Relaxed structures from a DFT study of these cases:
- the F-S pair (F on Cu's site and S on Cu's site) in Cu (Fm-3m); 108-site supercell
- F on Cu's site in Cu (Fm-3m); 108-site supercell
- S on Cu's site in Cu (Fm-3m); 108-site supercell

They can include metastable forms, forms that only their symmetry keeps from distorting, and reference structures, such as a clean host or a free molecule. Many lattices were held, and may come from another functional. Learned potentials proposed many of the starting structures, and made any amorphous part.

A supercell with F in place of Cu and S in place of Cu (106 Cu, 1 F and 1 S atoms), relaxed in r2SCAN:
108
Lattice="0 0 10.7158 10.7158 0 0 0 10.7158 0" pbc="T T T"
Cu 0.017 0.023 -0.001
Cu 3.547 0.014 0.002
Cu 1.786 1.795 0.001
Cu 5.323 1.84 0.005
Cu 0.018 3.581 0
Cu 3.555 3.587 0.001
Cu 7.134 3.568 0
Cu 8.925 5.33 -0.001
Cu 1.779 5.366 0
Cu 5.351 5.356 0.001
Cu 3.563 7.131 0.001
Cu 7.125 7.125 0
Cu 1.809 8.927 0
Cu 5.305 8.889 0.005
S 8.956 8.922 0.031
Cu 1.783 0.006 1.791
Cu 5.333 0.012 1.835
Cu 8.931 0.021 1.797
Cu 0.001 1.787 1.786
Cu 3.567 1.792 1.791
Cu 7.148 1.818 1.813
Cu 1.784 3.574 1.792
Cu 5.355 3.579 1.794
Cu 8.93 3.57 1.794
Cu 0 5.352 1.79
Cu 3.569 5.358 1.792
Cu 7.139 5.358 1.789
Cu 1.785 7.138 1.792
Cu 5.357 7.141 1.797
Cu 8.931 7.11 1.822
Cu 0.03 8.929 1.817
Cu 3.569 8.935 1.798
Cu 7.136 8.914 1.825
Cu 0.011 0.003 3.579
Cu 3.564 0.008 3.583
Cu 7.15 0.008 3.573
Cu 1.786 1.792 3.574
Cu 5.357 1.799 3.577
Cu 8.934 1.786 3.57
Cu 0.004 3.57 3.574
Cu 3.567 3.578 3.576
Cu 7.141 3.588 3.587
Cu 8.933 5.346 3.581
Cu 1.787 5.354 3.577
Cu 5.351 5.358 3.577
Cu 0.004 7.135 3.581
Cu 3.57 7.14 3.577
Cu 7.142 7.133 3.588
Cu 1.792 8.925 3.579
Cu 5.36 8.93 3.579
Cu 8.934 8.932 3.601
Cu 1.794 -0.001 5.356
Cu 5.358 0.011 5.358
Cu 8.939 0.012 5.356
Cu 0.006 1.788 5.355
Cu 3.57 1.794 5.355
Cu 7.144 1.793 5.356
Cu 1.79 3.572 5.357
Cu 5.351 3.574 5.357
Cu 8.934 3.565 5.357
Cu 0.009 5.348 5.36
Cu 3.569 5.353 5.359
Cu 7.142 5.356 5.361
Cu 1.792 7.134 5.36
Cu 5.353 7.14 5.359
Cu 8.936 7.128 5.361
Cu 0.015 8.924 5.358
Cu 3.577 8.93 5.356
Cu 7.138 8.933 5.359
Cu 0.017 -0.001 7.133
Cu 3.564 0.005 7.131
Cu 7.153 0.005 7.139
Cu 1.788 1.788 7.137
Cu 5.358 1.798 7.136
Cu 8.938 1.782 7.142
Cu 0.006 3.565 7.141
Cu 3.568 3.572 7.139
Cu 7.142 3.582 7.13
Cu 1.79 5.35 7.142
Cu 8.935 5.342 7.137
Cu 5.353 5.352 7.141
Cu 0.007 7.133 7.139
Cu 3.573 7.136 7.141
Cu 7.143 7.132 7.134
Cu 1.797 8.921 7.135
Cu 5.36 8.925 7.136
Cu 8.937 8.931 7.118
Cu 1.788 0.002 8.925
Cu 5.317 0.01 8.867
Cu 8.946 0.017 8.912
Cu 0.007 1.784 8.928
Cu 3.566 1.791 8.926
Cu 7.154 1.818 8.899
Cu 1.786 3.57 8.924
Cu 5.355 3.573 8.924
Cu 8.934 3.566 8.92
Cu 0.001 5.349 8.927
Cu 3.571 5.353 8.926
Cu 7.14 5.354 8.929
Cu 1.788 7.135 8.925
Cu 5.358 7.138 8.922
Cu 8.933 7.109 8.895
Cu 0.033 8.926 8.898
Cu 3.571 8.929 8.919
Cu 7.144 8.908 8.89
F 6.65 10.695 10.631
Cu 8.936 1.822 10.714
Cu 10.711 7.14 10.714

A supercell with F in place of Cu and S in place of Cu (106 Cu, 1 F and 1 S atoms), relaxed in r2SCAN:
108
Lattice="0 0 10.7158 10.7158 0 0 0 10.7158 0" pbc="T T T"
Cu 3.549 0.014 0
Cu 10.714 0.007 0
F 7.083 0.538 0
Cu 1.783 1.791 0
Cu 5.302 1.846 0
Cu 8.985 1.816 0
Cu 0.015 3.586 0
Cu 3.556 3.581 0
Cu 7.157 3.599 0
Cu 5.356 5.334 0
Cu 1.795 5.361 0
Cu 8.94 5.358 0
Cu 0.013 7.122 0
Cu 3.57 7.144 0
Cu 7.168 7.127 0
Cu 1.761 8.928 0
S 5.356 8.907 0
Cu 8.969 8.923 0
Cu 1.784 0.002 1.791
Cu 5.334 0.003 1.829
Cu 0.004 1.788 1.794
Cu 3.563 1.787 1.797
Cu 7.154 1.82 1.845
Cu 1.782 3.573 1.792
Cu 5.359 3.576 1.799
Cu 8.936 3.577 1.788
Cu 0.001 5.357 1.792
Cu 3.565 5.357 1.793
Cu 7.15 5.359 1.792
Cu 1.782 7.139 1.792
Cu 5.357 7.111 1.82
Cu 8.933 7.14 1.788
Cu 0 8.925 1.796
Cu 3.538 8.924 1.824
Cu 7.164 8.924 1.798
Cu 8.963 10.707 1.813
Cu 0.013 0.002 3.588
Cu 3.558 0.003 3.587
Cu 1.779 1.794 3.578
Cu 5.352 1.787 3.579
Cu 8.942 1.787 3.577
Cu 0 3.577 3.577
Cu 3.565 3.574 3.577
Cu 7.15 3.58 3.584
Cu 1.78 5.354 3.577
Cu 5.353 5.351 3.582
Cu 8.936 5.357 3.576
Cu 3.564 7.137 3.582
Cu 7.148 7.132 3.582
Cu 10.714 7.138 3.575
Cu 1.773 8.924 3.583
Cu 5.361 8.925 3.601
Cu 8.93 8.924 3.572
Cu 7.15 10.71 3.574
Cu 1.781 0.004 5.358
Cu 5.359 0.01 5.358
Cu 8.937 0.002 5.358
Cu -0.001 1.795 5.358
Cu 3.564 1.794 5.358
Cu 7.154 1.788 5.358
Cu 1.778 3.577 5.358
Cu 5.356 3.569 5.358
Cu 8.937 3.574 5.358
Cu 3.562 5.352 5.358
Cu 7.146 5.35 5.358
Cu 10.715 5.354 5.358
Cu 1.776 7.134 5.358
Cu 5.356 7.13 5.358
Cu 8.934 7.139 5.358
Cu 3.557 8.926 5.358
Cu 7.159 8.925 5.358
Cu 10.709 8.925 5.358
Cu 0.013 0.002 7.128
Cu 3.558 0.003 7.129
Cu 1.779 1.794 7.138
Cu 5.352 1.787 7.136
Cu 8.942 1.787 7.139
Cu 0 3.577 7.139
Cu 3.565 3.574 7.139
Cu 7.15 3.58 7.132
Cu 1.78 5.354 7.139
Cu 5.353 5.351 7.134
Cu 8.936 5.357 7.14
Cu 3.564 7.137 7.134
Cu 7.148 7.132 7.134
Cu 10.714 7.138 7.14
Cu 1.773 8.924 7.133
Cu 5.361 8.925 7.115
Cu 8.93 8.924 7.144
Cu 7.15 10.71 7.142
Cu 1.784 0.002 8.925
Cu 5.334 0.003 8.886
Cu 0.004 1.788 8.922
Cu 3.563 1.787 8.919
Cu 7.154 1.82 8.871
Cu 1.782 3.573 8.924
Cu 5.359 3.576 8.917
Cu 8.936 3.577 8.927
Cu 0.001 5.357 8.924
Cu 3.565 5.357 8.922
Cu 7.15 5.359 8.923
Cu 1.782 7.139 8.924
Cu 5.357 7.111 8.896
Cu 8.933 7.14 8.928
Cu 0 8.925 8.919
Cu 3.538 8.924 8.892
Cu 7.164 8.924 8.918
Cu 8.963 10.707 8.903

A supercell with F in place of Cu and S in place of Cu (106 Cu, 1 F and 1 S atoms), relaxed in r2SCAN:
108
Lattice="0 0 10.7158 10.7158 0 0 0 10.7158 0" pbc="T T T"
S 3.493 0 0
F 6.509 0 0
Cu 10.667 0 0
Cu 1.76 1.809 0
Cu 8.922 1.791 0
Cu 5.361 1.883 0
Cu 0.001 3.581 0
Cu 3.565 3.61 0
Cu 7.165 3.582 0
Cu 1.774 5.358 0
Cu 5.374 5.358 0
Cu 8.939 5.358 0
Cu 0.001 7.135 0
Cu 3.565 7.105 0
Cu 7.165 7.134 0
Cu 5.361 8.832 0
Cu 1.76 8.907 0
Cu 8.922 8.925 0
Cu 1.76 0 1.809
Cu 8.922 0 1.791
Cu 3.575 1.815 1.815
Cu 7.162 1.827 1.827
Cu 10.705 1.786 1.786
Cu 1.778 3.574 1.792
Cu 5.365 3.586 1.799
Cu 8.936 3.577 1.789
Cu 3.566 5.358 1.803
Cu 7.155 5.358 1.793
Cu 10.712 5.358 1.791
Cu 1.778 7.141 1.792
Cu 5.365 7.13 1.799
Cu 8.936 7.139 1.789
Cu 3.575 8.9 1.815
Cu 7.162 8.889 1.827
Cu 10.705 8.93 1.786
Cu 5.361 0 1.883
Cu 0.001 0 3.581
Cu 3.565 0 3.61
Cu 7.165 0 3.582
Cu 1.778 1.792 3.574
Cu 5.365 1.799 3.586
Cu 8.936 1.789 3.577
Cu 3.565 3.582 3.582
Cu 7.153 3.592 3.592
Cu 10.712 3.576 3.576
Cu 1.777 5.358 3.577
Cu 5.36 5.358 3.579
Cu 8.937 5.358 3.577
Cu 3.565 7.134 3.582
Cu 7.153 7.124 3.592
Cu 10.712 7.14 3.576
Cu 1.778 8.924 3.574
Cu 5.365 8.916 3.586
Cu 8.936 8.927 3.577
Cu 1.774 0 5.358
Cu 5.374 0 5.358
Cu 8.939 0 5.358
Cu 3.566 1.803 5.358
Cu 7.155 1.793 5.358
Cu 10.712 1.791 5.358
Cu 1.777 3.577 5.358
Cu 5.36 3.579 5.358
Cu 8.937 3.577 5.358
Cu 3.568 5.358 5.358
Cu 7.152 5.358 5.358
Cu 10.714 5.358 5.358
Cu 1.777 7.139 5.358
Cu 5.36 7.137 5.358
Cu 8.937 7.139 5.358
Cu 3.566 8.913 5.358
Cu 7.155 8.923 5.358
Cu 10.712 8.925 5.358
Cu 0.001 0 7.135
Cu 3.565 0 7.105
Cu 7.165 0 7.134
Cu 1.778 1.792 7.141
Cu 5.365 1.799 7.13
Cu 8.936 1.789 7.139
Cu 3.565 3.582 7.134
Cu 7.153 3.592 7.124
Cu 10.712 3.576 7.14
Cu 1.777 5.358 7.139
Cu 5.36 5.358 7.137
Cu 8.937 5.358 7.139
Cu 3.565 7.134 7.134
Cu 7.153 7.124 7.124
Cu 10.712 7.14 7.14
Cu 1.778 8.924 7.141
Cu 5.365 8.916 7.13
Cu 8.936 8.927 7.139
Cu 5.361 0 8.832
Cu 1.76 0 8.907
Cu 8.922 0 8.925
Cu 3.575 1.815 8.9
Cu 7.162 1.827 8.889
Cu 10.705 1.786 8.93
Cu 1.778 3.574 8.924
Cu 5.365 3.586 8.916
Cu 8.936 3.577 8.927
Cu 3.566 5.358 8.913
Cu 7.155 5.358 8.923
Cu 10.712 5.358 8.925
Cu 1.778 7.141 8.924
Cu 5.365 7.13 8.916
Cu 8.936 7.139 8.927
Cu 3.575 8.9 8.9
Cu 7.162 8.889 8.889
Cu 10.705 8.93 8.93

A supercell with F in place of Cu and S in place of Cu (106 Cu, 1 F and 1 S atoms), relaxed in r2SCAN:
108
Lattice="0 0 10.7158 10.7158 0 0 0 10.7158 0" pbc="T T T"
Cu 1.777 1.777 0.009
Cu 8.971 1.807 0.015
Cu 0.013 3.584 0.015
Cu 3.525 3.583 0.035
Cu 7.181 3.593 0.038
Cu 1.781 5.363 0.007
Cu 5.352 5.387 0.021
Cu 8.941 5.366 0.006
Cu 0.005 7.142 0.005
Cu 3.557 7.137 0.005
Cu 7.148 7.144 0.005
Cu 1.775 8.927 0.007
Cu 5.34 8.895 0.018
Cu 8.928 8.925 0.002
Cu 3.556 10.704 0.014
Cu 10.705 10.707 0.007
Cu 5.301 1.815 0.088
Cu 8.925 -0.001 1.782
Cu 0.002 1.773 1.796
Cu 3.552 1.776 1.808
Cu 7.159 1.807 1.827
Cu 1.771 3.574 1.803
Cu 5.355 3.589 1.828
Cu 8.944 3.57 1.8
Cu 3.562 5.367 1.796
Cu 7.15 5.366 1.797
Cu 10.714 5.367 1.794
Cu 5.358 7.147 1.794
Cu 1.776 7.151 1.793
Cu 8.929 7.153 1.785
Cu 3.565 8.926 1.791
Cu 7.146 8.925 1.784
Cu 10.705 8.933 1.786
Cu 1.777 10.704 1.797
Cu 5.34 10.701 1.825
Cu 1.781 1.778 3.578
Cu 5.355 1.778 3.57
Cu 8.94 1.773 3.574
Cu 0.003 3.572 3.575
Cu 3.553 3.577 3.575
Cu 7.159 3.584 3.585
Cu 1.78 5.367 3.577
Cu 5.355 5.374 3.576
Cu 8.938 5.367 3.571
Cu 3.564 7.148 3.574
Cu 7.149 7.142 3.577
Cu 10.713 7.151 3.57
Cu 1.779 8.925 3.572
Cu 5.361 8.925 3.571
Cu 8.93 8.933 3.561
Cu 0.005 10.705 3.577
Cu 3.559 10.704 3.588
Cu 7.151 10.707 3.561
Cu 7.153 1.777 5.348
Cu 5.356 3.574 5.33
Cu 8.946 3.574 5.343
Cu 5.358 7.15 5.348
Cu 8.937 7.151 5.348
Cu 7.151 8.927 5.347
Cu 5.36 10.711 5.349
Cu 8.941 10.704 5.349
Cu 0.006 1.778 5.353
Cu 3.569 1.786 5.355
Cu 1.78 3.573 5.352
Cu 0.005 5.367 5.352
Cu 3.567 5.36 5.357
Cu 7.151 5.363 5.353
Cu 1.783 7.146 5.355
Cu 0 8.925 5.351
Cu 3.568 8.923 5.355
Cu 1.786 10.707 5.358
Cu 1.783 1.786 7.141
Cu 5.364 1.762 7.118
Cu 8.952 1.776 7.124
Cu 0.003 3.577 7.125
Cu 3.549 3.573 7.121
Cu 7.179 3.583 7.096
Cu 1.785 5.36 7.139
Cu 5.355 5.378 7.118
Cu 8.94 5.367 7.134
Cu 0.002 7.148 7.136
Cu 3.569 7.14 7.141
Cu 7.149 7.137 7.129
Cu 1.784 8.923 7.14
Cu 5.361 8.924 7.121
Cu 8.935 8.926 7.137
Cu 0.016 10.704 7.131
Cu 3.561 10.713 7.133
Cu 7.157 10.704 7.128
Cu 3.546 1.762 8.936
Cu 7.232 1.815 8.873
Cu 10.714 1.778 8.927
Cu 1.758 3.574 8.928
Cu 8.972 3.589 8.927
Cu 0.004 5.374 8.927
Cu 3.546 5.378 8.927
Cu 7.165 5.387 8.924
Cu 8.938 7.147 8.93
Cu 1.777 7.15 8.929
Cu 5.35 7.166 8.922
Cu 3.549 8.924 8.933
Cu 7.162 8.895 8.912
Cu 10.715 8.925 8.933
Cu 5.309 10.648 8.881
Cu 1.777 10.711 8.932
Cu 8.969 10.701 8.912
S 5.417 3.46 8.988
F 6.821 0.292 10.393
